Relaxed surfaces of RhMgCu4 (Cmmm)

Miller indices refer to the conventional cell with roughly a = 3.8 Å, b = 11.0 Å, c = 3.8 Å. A slab's termination, or an adsorbate's site, needn't be the most stable one. Unless it was free, the lattice is the bulk crystal's, which may come from another functional.

A (010) slab (8 Cu, 2 Mg and 2 Rh atoms), relaxed in RPBE with the first 4 atoms held:
12
Lattice="3.798 0 0 0 3.8251 0 0 0 23.626" pbc="T T F"
Mg 1.899 0 10.845
Rh 0 1.913 10.845
Cu 0 0 12.802
Cu 1.899 1.913 12.781
Cu 1.899 0 7.176
Cu 0 1.913 7.221
Cu 0 0 8.875
Cu 1.899 1.913 8.879
Cu 1.899 0 14.528
Cu 0 1.913 14.514
Rh 0 0 16.26
Mg 1.899 1.913 16.747

A (010) slab with C added as an adsorbate (1 C, 16 Cu, 4 Mg and 4 Rh atoms), relaxed in RPBE with the first 16 atoms held:
25
Lattice="3.798 3.8251 0 -3.798 3.8251 0 0 0 23.626" pbc="T T F"
Cu -1.899 3.825 5.926
Cu 1.899 3.825 5.926
Cu 0 1.913 5.971
Cu 0 5.738 5.971
Cu 0 0 7.625
Cu -1.899 1.913 7.629
Cu 1.899 1.913 7.629
Cu 0 3.825 7.625
Rh 0 1.913 9.595
Mg -1.899 3.825 9.595
Mg 1.899 3.825 9.595
Rh 0 5.738 9.595
Cu -1.899 1.913 11.531
Cu 1.899 1.913 11.531
Cu 0 0 11.552
Cu 0 3.825 11.552
Cu -1.899 3.825 13.137
Cu 0.001 1.912 13.296
Cu 1.9 3.825 13.314
Cu 0.001 5.738 13.296
Rh -3.54 3.825 15.102
Rh -0.257 3.825 15.101
Mg 1.9 2.241 15.627
Mg 1.9 5.409 15.627
C -1.898 3.825 15.96

A (010) slab (16 Cu, 4 Mg and 4 Rh atoms), relaxed in RPBE with the first 16 atoms held:
24
Lattice="3.798 3.8251 0 -3.798 3.8251 0 0 0 23.626" pbc="T T F"
Cu -1.899 3.825 5.926
Cu 1.899 3.825 5.926
Cu 0 1.913 5.971
Cu 0 5.738 5.971
Cu 0 0 7.625
Cu -1.899 1.913 7.629
Cu 1.899 1.913 7.629
Cu 0 3.825 7.625
Rh 0 1.913 9.595
Mg -1.899 3.825 9.595
Mg 1.899 3.825 9.595
Rh 0 5.738 9.595
Cu -1.899 1.913 11.531
Cu 1.899 1.913 11.531
Cu 0 0 11.552
Cu 0 3.825 11.552
Cu 0 1.913 13.271
Cu -1.899 3.825 13.282
Cu 1.899 3.825 13.289
Cu 0 5.738 13.271
Rh -3.793 3.825 15.018
Rh -0.005 3.825 15.018
Mg 1.899 1.917 15.511
Mg 1.899 5.733 15.511
